Relaxed structures: Fm-3m MgSe(100) on I41/amd TiO2(112)

2 cells of MgSe(100) on 1 of TiO2(112), with [010] along [1-10]; the film is strained by +0.1% and −1.8% in the plane and +0.7% along its normal. The learned potential PET-MAD placed the film on the substrate, for up to three pairs of terminations. DFT then relaxed up to 6 Å on each side of the interface, with the rest of the substrate held and the rest of the film rigid, and the same atoms of each slab alone.

The interface (14 Mg, 32 O, 14 Se and 16 Ti atoms), relaxed in r2SCAN+rVV10:
76
Lattice="5.3533 0 0 0 5.4594 0 0 0 50.4" pbc="T T F"
O 5.276 2.22 7.018
O 4.09 4.95 7.019
Ti 4.228 1.005 8.005
Ti 5.136 3.733 8.004
O 0.067 0.151 8.998
O 3.947 2.88 8.999
O 2.679 0.786 9.26
O 1.334 3.515 9.261
Ti 2.595 2.453 10.287
Ti 1.419 5.182 10.284
O 1.326 1.464 11.253
O 2.688 4.193 11.254
O 3.99 2.121 11.637
O 0.023 4.851 11.636
Ti 0 1.102 12.599
Ti 4.015 3.832 12.599
O 4.015 0.102 13.571
O 0 2.831 13.571
O 1.338 0.79 13.959
O 2.677 3.52 13.959
Ti 1.338 2.519 14.931
Ti 2.677 5.249 14.931
O 2.677 1.519 15.904
O 1.338 4.249 15.904
O 0 2.208 16.291
O 4.015 4.937 16.291
Ti 4.015 1.207 17.264
Ti 0 3.937 17.264
O 0 0.207 18.237
O 4.015 2.937 18.237
O 2.677 0.895 18.624
O 1.338 3.625 18.624
Ti 2.677 2.625 19.597
Ti 1.338 5.354 19.597
O 1.314 1.621 20.553
O 2.7 4.351 20.553
O 3.998 2.284 20.963
O 0.015 5.014 20.963
Ti 5.319 1.301 21.923
Ti 4.048 4.031 21.923
O 4.077 0.246 22.957
O 5.29 2.976 22.957
O 1.355 1.017 23.212
O 2.659 3.747 23.213
Ti 2.579 0.113 24.207
Ti 1.434 2.843 24.207
O 2.871 1.774 24.976
O 1.142 4.503 24.977
Se 0.57 2.009 26.827
Se 3.442 4.739 26.826
Mg 3.308 2.027 26.9
Mg 0.705 4.756 26.901
Mg 0.652 2.066 29.581
Se 3.328 2.061 29.607
Se 0.684 4.79 29.607
Mg 3.36 4.796 29.581
Se 0.667 2.055 32.337
Mg 3.344 2.055 32.337
Mg 0.667 4.785 32.337
Se 3.344 4.785 32.337
Mg 0.667 2.055 35.081
Se 3.344 2.055 35.081
Se 0.667 4.785 35.081
Mg 3.344 4.785 35.081
Se 0.667 2.055 37.826
Mg 3.344 2.055 37.826
Mg 0.667 4.785 37.826
Se 3.344 4.785 37.826
Se 3.345 2.053 40.524
Se 0.668 4.782 40.524
Mg 0.669 2.057 40.636
Mg 3.346 4.786 40.636
Mg 3.34 2.057 43.166
Mg 0.664 4.786 43.166
Se 0.663 2.053 43.384
Se 3.34 4.783 43.384

The strained slab of Fm-3m MgSe(100) alone (14 Mg and 14 Se atoms), relaxed in r2SCAN+rVV10:
28
Lattice="5.3533 0 0 0 5.4594 0 0 0 30.24" pbc="T T F"
Se 0.664 2.045 6.798
Se 3.341 4.775 6.798
Mg 3.34 2.046 7.038
Mg 0.664 4.775 7.038
Mg 0.664 2.046 9.566
Mg 3.341 4.775 9.566
Se 3.34 2.045 9.662
Se 0.664 4.775 9.662
Se 0.665 2.046 12.376
Mg 3.342 2.046 12.376
Mg 0.665 4.776 12.376
Se 3.342 4.776 12.376
Mg 0.665 2.046 15.12
Se 3.342 2.046 15.12
Se 0.665 4.776 15.12
Mg 3.342 4.776 15.12
Se 0.665 2.046 17.864
Mg 3.342 2.046 17.864
Mg 0.665 4.776 17.864
Se 3.342 4.776 17.864
Se 3.343 2.043 20.563
Se 0.667 4.773 20.563
Mg 0.668 2.047 20.675
Mg 3.345 4.777 20.675
Mg 3.339 2.047 23.205
Mg 0.662 4.777 23.205
Se 0.662 2.044 23.422
Se 3.338 4.774 23.422
